Relaxed crystal structures

C5H8O4 (P21/c), relaxed in r2SCAN+rVV10:
{"group": "P2_1/c", "cell": {"a": 16.136, "b": 4.349, "c": 8.858, "beta": 96.16}, "sites": [["C", "4e", 0.0547, 0.1784, 0.1548], ["C", "4e", 0.1751, 0.1234, 0.5655], ["C", "4e", 0.2066, 0.6153, 0.9571], ["C", "4e", 0.326, 0.6919, 0.361], ["C", "4e", 0.4177, 0.7359, 0.8742], ["H", "4e", 0.012, 0.7143, 0.3703], ["H", "4e", 0.0723, 0.556, 0.6294], ["H", "4e", 0.0757, 0.2318, 0.2727], ["H", "4e", 0.2962, 0.7292, 0.2465], ["H", "4e", 0.313, 0.0421, 0.8959], ["H", "4e", 0.4279, 0.4988, 0.8403], ["H", "4e", 0.4468, 0.7687, 0.9901], ["H", "4e", 0.4483, 0.6118, 0.2994], ["O", "4e", 0.0929, 0.1098, 0.5573], ["O", "4e", 0.162, 0.7081, 0.3812], ["O", "4e", 0.2199, 0.2053, 0.1443], ["O", "4e", 0.2886, 0.5974, 0.9615]]}

KSn(C2O4)F (P21/c), relaxed in r2SCAN+rVV10:
{"group": "P2_1/c", "cell": {"a": 7.683, "b": 9.52, "c": 7.6, "beta": 112.05}, "sites": [["K", "4e", 0.1159, 0.3218, 0.416], ["Sn", "4e", 0.3512, 0.6839, 0.4534], ["C", "4e", 0.256, 0.517, 0.0513], ["C", "4e", 0.2929, 0.502, 0.8649], ["O", "4e", 0.2307, 0.0873, 0.6334], ["O", "4e", 0.2572, 0.6448, 0.1071], ["O", "4e", 0.3248, 0.1139, 0.3125], ["O", "4e", 0.2877, 0.6188, 0.7782], ["F", "4e", 0.0764, 0.627, 0.3664]]}

C6H4B2O4 (Pbca), relaxed in r2SCAN+rVV10:
{"group": "Pbca", "cell": {"a": 5.165, "b": 11.836, "c": 10.325}, "sites": [["C", "8c", 0.0384, 0.0768, 0.0946], ["C", "8c", 0.1653, 0.5883, 0.493], ["C", "8c", 0.2135, 0.5118, 0.5917], ["H", "8c", 0.1273, 0.0199, 0.6591], ["H", "8c", 0.2174, 0.6756, 0.819], ["B", "8c", 0.1684, 0.7346, 0.3623], ["O", "8c", 0.0354, 0.1669, 0.1785], ["O", "8c", 0.2017, 0.1861, 0.4657]]}

Na2Y(CO3)F3 (Pbca), relaxed in r2SCAN+rVV10:
{"group": "Pbca", "cell": {"a": 6.4, "b": 10.573, "c": 13.953}, "sites": [["Na", "8c", 0.0544, 0.0061, 0.106], ["Na", "8c", 0.2305, 0.7229, 0.7568], ["Y", "8c", 0.0031, 0.1841, 0.4852], ["C", "8c", 0.0057, 0.5171, 0.1763], ["O", "8c", 0.0052, 0.0632, 0.743], ["O", "8c", 0.0509, 0.1328, 0.3134], ["O", "8c", 0.0712, 0.013, 0.5901], ["F", "8c", 0.153, 0.6251, 0.4782], ["F", "8c", 0.1953, 0.2201, 0.1026], ["F", "8c", 0.2071, 0.159, 0.9201]]}

K2Pb3(CO3)3F2 (P63/mmc), relaxed in r2SCAN+rVV10:
{"group": "P6_3/mmc", "cell": {"a": 5.272, "c": 23.001}, "sites": [["K", "4f", "1/3", "2/3", 0.6533], ["Pb", "2c", "1/3", "2/3", 0.25], ["Pb", "4f", "1/3", "2/3", 0.0463], ["C", "2b", 0, 0, 0.25], ["C", "4e", 0, 0, 0.0649], ["O", "6h", 0.8589, 0.7178, 0.25], ["O", "12k", 0.1411, 0.2822, 0.5646], ["F", "4f", "1/3", "2/3", 0.1451]]}
